Relaxed structures from a DFT study of the etch step HBr(g) → Br (on 1 Hf) + H (on 1 O) (HBr splitting its H-Br bond, starting over Hf and O) on fluorinated monoclinic HfO2(001), with 7.6 bridging F per nm²

They can include metastable forms and reference structures, such as a clean host or a free molecule. Learned potentials proposed many of the starting structures, and made any amorphous part.

A slab (F16Hf32O56), relaxed in r2SCAN+rVV10 with the first 28 atoms held:
104
Lattice="10.179 0 0 0 10.3684 0 0 0 27.5" pbc="T T F"
F 4.031 1.17 6
F 9.121 1.17 6
F 4.032 6.354 6
F 9.121 6.354 6
O 4.256 3.743 6.235
O 9.346 3.743 6.235
O 4.256 8.927 6.235
O 9.346 8.927 6.235
F 1.398 0.967 6.609
F 6.487 0.967 6.609
F 1.398 6.151 6.609
F 6.488 6.151 6.609
Hf 3.034 4.912 7.149
Hf 8.123 4.912 7.149
Hf 3.034 10.096 7.149
Hf 8.123 10.096 7.149
Hf 0.001 2.387 7.374
Hf 5.09 2.387 7.374
Hf 0 7.572 7.374
Hf 5.09 7.572 7.374
O 1.676 3.53 7.748
O 6.765 3.53 7.748
O 1.676 8.714 7.748
O 6.765 8.714 7.748
O 3.606 1.24 8.466
O 8.695 1.24 8.466
O 3.606 6.424 8.466
O 8.695 6.424 8.466
O 4.037 3.889 8.771
O 9.126 3.889 8.771
O 4.037 9.073 8.771
O 9.126 9.073 8.771
O 0.853 1.596 9.263
O 5.943 1.596 9.263
O 0.853 6.78 9.263
O 5.943 6.78 9.263
Hf 2.46 2.774 9.666
Hf 7.549 2.774 9.666
Hf 2.46 7.958 9.666
Hf 7.549 7.958 9.666
Hf 4.708 0.227 10.114
Hf 9.797 0.227 10.114
Hf 4.708 5.411 10.114
Hf 9.797 5.411 10.114
O 1.269 4.215 10.454
O 6.358 4.215 10.454
O 1.268 9.4 10.453
O 6.358 9.399 10.454
O 3.14 1.325 11.055
O 8.229 1.325 11.055
O 3.14 6.509 11.055
O 8.229 6.509 11.055
O 3.617 3.846 11.347
O 8.706 3.846 11.347
O 3.617 9.03 11.347
O 8.706 9.03 11.347
O 0.397 0.954 11.953
O 5.486 0.954 11.954
O 0.397 6.138 11.954
O 5.486 6.138 11.954
Hf 2.052 4.944 12.29
Hf 7.141 4.945 12.29
Hf 2.052 10.129 12.29
Hf 7.141 10.129 12.289
Hf 4.295 2.401 12.738
Hf 9.385 2.401 12.738
Hf 4.295 7.586 12.738
Hf 9.385 7.586 12.738
O 0.822 3.566 13.13
O 5.912 3.565 13.13
O 0.822 8.75 13.13
O 5.912 8.75 13.13
O 2.712 1.285 13.641
O 7.802 1.285 13.64
O 2.712 6.469 13.64
O 7.801 6.469 13.641
O 3.16 3.935 13.93
O 8.25 3.936 13.93
O 3.16 9.12 13.93
O 8.25 9.12 13.93
O 5.066 1.661 14.664
O 10.155 1.661 14.664
O 5.066 6.845 14.664
O 10.155 6.845 14.664
Hf 1.665 2.78 15.023
Hf 6.754 2.781 15.022
Hf 1.664 7.965 15.023
Hf 6.754 7.965 15.022
Hf 3.713 0.271 15.264
Hf 8.803 0.271 15.264
Hf 3.713 5.455 15.264
Hf 8.803 5.455 15.264
F 0.278 4.224 15.769
F 5.367 4.224 15.768
F 0.277 9.408 15.769
F 5.367 9.408 15.769
O 2.49 1.437 16.185
O 7.579 1.437 16.184
O 2.49 6.621 16.184
O 7.579 6.621 16.185
F 2.727 4.002 16.397
F 7.816 4.002 16.397
F 2.726 9.186 16.397
F 7.816 9.186 16.397

A slab (BrF16HHf32O56), relaxed in r2SCAN+rVV10 with the first 28 atoms held:
106
Lattice="10.179 0 0 0 10.3684 0 0 0 27.5" pbc="T T F"
F 4.031 1.17 6
F 9.121 1.17 6
F 4.032 6.354 6
F 9.121 6.354 6
O 4.256 3.743 6.235
O 9.346 3.743 6.235
O 4.256 8.927 6.235
O 9.346 8.927 6.235
F 1.398 0.967 6.609
F 6.487 0.967 6.609
F 1.398 6.151 6.609
F 6.488 6.151 6.609
Hf 3.034 4.912 7.149
Hf 8.123 4.912 7.149
Hf 3.034 10.096 7.149
Hf 8.123 10.096 7.149
Hf 0.001 2.387 7.374
Hf 5.09 2.387 7.374
Hf 0 7.572 7.374
Hf 5.09 7.572 7.374
O 1.676 3.53 7.748
O 6.765 3.53 7.748
O 1.676 8.714 7.748
O 6.765 8.714 7.748
O 3.606 1.24 8.466
O 8.695 1.24 8.466
O 3.606 6.424 8.466
O 8.695 6.424 8.466
O 4.038 3.888 8.765
O 9.128 3.888 8.766
O 4.041 9.074 8.772
O 9.124 9.072 8.775
O 0.853 1.596 9.261
O 5.942 1.597 9.27
O 0.854 6.781 9.262
O 5.942 6.785 9.261
Hf 2.461 2.771 9.66
Hf 7.552 2.776 9.663
Hf 2.462 7.959 9.663
Hf 7.543 7.965 9.674
Hf 4.723 0.219 10.127
Hf 9.796 0.226 10.111
Hf 4.708 5.408 10.104
Hf 9.79 5.414 10.11
O 1.261 4.211 10.447
O 6.357 4.217 10.443
O 1.275 9.409 10.442
O 6.369 9.404 10.474
O 3.139 6.504 11.049
O 3.139 1.325 11.068
O 8.228 1.322 11.06
O 8.225 6.515 11.056
O 3.609 3.846 11.329
O 8.699 3.842 11.332
O 3.62 9.025 11.345
O 8.716 9.04 11.366
O 0.399 0.949 11.947
O 0.387 6.134 11.946
O 5.493 6.14 11.939
O 5.476 0.938 11.981
Hf 7.144 4.944 12.279
Hf 2.047 4.958 12.264
Hf 2.045 10.124 12.28
Hf 7.172 10.144 12.343
Hf 4.273 2.397 12.725
Hf 9.348 2.373 12.732
Hf 4.322 7.582 12.729
Hf 9.383 7.599 12.747
O 0.802 3.573 13.134
O 5.879 3.574 13.107
O 0.876 8.694 13.092
O 5.935 8.748 13.141
O 7.779 1.325 13.648
O 2.737 6.463 13.625
O 7.801 6.48 13.638
O 2.676 1.276 13.684
O 3.132 3.935 13.896
O 8.235 3.948 13.897
O 3.195 9.115 13.92
O 8.291 9.147 13.986
O 10.131 1.663 14.622
O 10.176 6.792 14.641
O 4.985 1.687 14.66
O 5.076 6.843 14.656
Hf 1.596 2.813 14.943
Hf 6.728 2.768 14.989
Hf 1.678 7.905 14.997
Hf 6.799 7.956 15.017
Hf 3.759 0.197 15.226
Hf 3.737 5.435 15.242
Hf 8.796 5.432 15.251
Hf 8.827 0.316 15.516
F 0.296 4.234 15.747
F 0.321 9.29 15.67
F 5.38 9.41 15.743
F 5.376 4.228 15.771
O 2.44 1.348 16.245
O 7.329 1.353 16.152
O 2.508 6.57 16.18
O 7.572 6.574 16.181
F 2.743 3.906 16.335
F 7.857 3.924 16.356
F 7.801 9.119 16.449
F 2.763 9.166 16.389
H 1.792 1.038 16.935
Br 9.99 1.035 17.801

A slab (BrF16HHf32O56), relaxed in r2SCAN+rVV10 with the first 28 atoms held:
106
Lattice="10.179 0 0 0 10.3684 0 0 0 27.5" pbc="T T F"
F 4.031 1.17 6
F 9.121 1.17 6
F 4.032 6.354 6
F 9.121 6.354 6
O 4.256 3.743 6.235
O 9.346 3.743 6.235
O 4.256 8.927 6.235
O 9.346 8.927 6.235
F 1.398 0.967 6.609
F 6.487 0.967 6.609
F 1.398 6.151 6.609
F 6.488 6.151 6.609
Hf 3.034 4.912 7.149
Hf 8.123 4.912 7.149
Hf 3.034 10.096 7.149
Hf 8.123 10.096 7.149
Hf 0.001 2.387 7.374
Hf 5.09 2.387 7.374
Hf 0 7.572 7.374
Hf 5.09 7.572 7.374
O 1.676 3.53 7.748
O 6.765 3.53 7.748
O 1.676 8.714 7.748
O 6.765 8.714 7.748
O 3.606 1.24 8.466
O 8.695 1.24 8.466
O 3.606 6.424 8.466
O 8.695 6.424 8.466
O 4.038 3.886 8.765
O 9.126 3.889 8.768
O 4.033 9.073 8.776
O 9.132 9.073 8.769
O 0.859 1.594 9.263
O 5.939 1.596 9.263
O 0.851 6.784 9.26
O 5.946 6.779 9.259
Hf 2.463 2.775 9.667
Hf 7.548 2.772 9.658
Hf 2.452 7.966 9.67
Hf 7.553 7.958 9.662
Hf 4.705 0.226 10.118
Hf 9.814 0.221 10.119
Hf 4.709 5.409 10.106
Hf 9.789 5.414 10.109
O 1.265 4.217 10.441
O 6.352 4.21 10.449
O 6.36 9.405 10.436
O 1.28 9.404 10.478
O 3.132 1.324 11.089
O 8.237 1.325 11.052
O 3.137 6.512 11.051
O 8.227 6.51 11.054
O 3.615 3.839 11.33
O 8.693 3.851 11.338
O 8.715 9.029 11.337
O 3.617 9.039 11.367
O 5.487 0.946 11.946
O 5.475 6.129 11.945
O 0.407 6.151 11.933
O 0.404 0.956 11.961
Hf 7.12 4.932 12.289
Hf 2.066 4.969 12.253
Hf 2.073 10.143 12.342
Hf 7.14 10.113 12.278
Hf 9.341 2.385 12.71
Hf 4.296 7.594 12.742
Hf 9.398 7.585 12.732
Hf 4.289 2.377 12.751
O 0.784 3.6 13.103
O 5.89 3.56 13.137
O 0.848 8.743 13.138
O 5.943 8.708 13.092
O 7.779 1.262 13.629
O 7.817 6.449 13.628
O 2.714 6.481 13.635
O 2.683 1.312 13.747
O 8.226 3.907 13.932
O 3.139 3.959 13.881
O 8.267 9.1 13.906
O 3.206 9.143 13.984
O 5.057 1.626 14.62
O 10.135 1.669 14.598
O 5.089 6.794 14.637
O 10.164 6.834 14.654
Hf 1.598 2.838 14.89
Hf 6.782 7.925 14.989
Hf 1.687 7.954 15.02
Hf 6.741 2.754 15.053
Hf 8.82 0.252 15.238
Hf 3.726 5.438 15.247
Hf 8.8 5.442 15.25
Hf 3.797 0.273 15.459
F 5.366 9.292 15.662
F 0.276 4.227 15.757
F 5.349 4.197 15.773
F 0.279 9.399 15.752
O 2.172 1.371 16.244
O 7.661 1.451 16.173
O 2.495 6.574 16.177
O 7.599 6.609 16.182
F 2.727 3.888 16.324
F 7.807 4.007 16.396
F 2.684 9.149 16.433
F 7.799 9.185 16.357
H 2.409 1.59 17.16
Br 4.721 1.036 17.788
